Relaxed structures from a DFT study of Hf(NH2)I adsorbed on Hf/N-terminated HfN(100)

They can include metastable forms and reference structures, such as a clean host or a free molecule. Learned potentials proposed many of the starting structures, and made any amorphous part.

A slab (H2Hf41IN41), relaxed in rev-vdW-DF2 with the first 40 atoms held:
85
Lattice="10.1277 0 0 0 10.1277 0 0 0 22.5" pbc="T T F"
N 0.01 0 6
Hf 5.074 0 6
N 3.048 1.013 6
Hf 8.112 1.013 6
Hf 1.023 2.026 6
N 6.087 2.026 6
Hf 4.061 3.038 6
N 9.125 3.038 6
N 2.035 4.051 6
Hf 7.099 4.051 6
Hf 0.01 5.064 6
N 5.074 5.064 6
Hf 3.048 6.077 6
N 8.112 6.077 6
N 1.023 7.089 6
Hf 6.087 7.089 6
N 4.061 8.102 6
Hf 9.125 8.102 6
Hf 2.035 9.115 6
N 7.099 9.115 6
Hf 0.01 0 8.265
N 5.074 0 8.265
Hf 3.048 1.013 8.265
N 8.112 1.013 8.265
N 1.023 2.026 8.265
Hf 6.087 2.026 8.265
N 4.061 3.038 8.265
Hf 9.125 3.038 8.265
Hf 2.035 4.051 8.265
N 7.099 4.051 8.265
N 0.01 5.064 8.265
Hf 5.074 5.064 8.265
N 3.048 6.077 8.265
Hf 8.112 6.077 8.265
Hf 1.023 7.089 8.265
N 6.087 7.089 8.265
Hf 4.061 8.102 8.265
N 9.125 8.102 8.265
N 2.035 9.115 8.265
Hf 7.099 9.115 8.265
Hf 8.118 0.989 10.525
Hf 1.012 2.015 10.519
Hf 4.059 3.039 10.517
Hf 7.107 4.063 10.519
Hf 0.005 5.093 10.529
Hf 3.03 6.084 10.522
N 1.025 7.091 10.546
Hf 6.114 7.096 10.523
Hf 2.005 9.105 10.526
Hf 5.09 10.121 10.523
N 0.005 -0.001 10.571
N 3.048 1.005 10.558
N 6.09 2.029 10.558
N 9.124 3.041 10.565
N 2.029 4.049 10.554
N 5.072 5.07 10.559
N 8.115 6.078 10.57
N 4.06 8.102 10.555
Hf 9.126 8.102 10.638
N 7.105 9.111 10.553
Hf 3.057 1.021 12.701
Hf 6.081 2.033 12.703
Hf 9.122 3.042 12.708
Hf 2.039 4.039 12.696
Hf 5.058 5.057 12.702
Hf 4.066 8.104 12.693
Hf 0.024 0.05 12.819
N 5.037 0.019 12.801
N 8.099 1.051 12.793
N 4.059 3.038 12.843
N 0.019 5.033 12.809
Hf 8.079 6.037 12.819
N 3.07 6.066 12.824
Hf 1.07 7.064 12.829
N 6.051 7.075 12.789
N 9.126 8.102 12.826
N 2.065 9.129 12.804
Hf 7.045 9.144 12.799
N 1.023 2.037 12.855
N 7.09 4.044 12.855
Hf 9.141 8.093 14.9
N 0.921 7.149 15.138
H 0.934 6.216 15.57
H 1.672 7.706 15.564
I 6.74 9.277 15.856
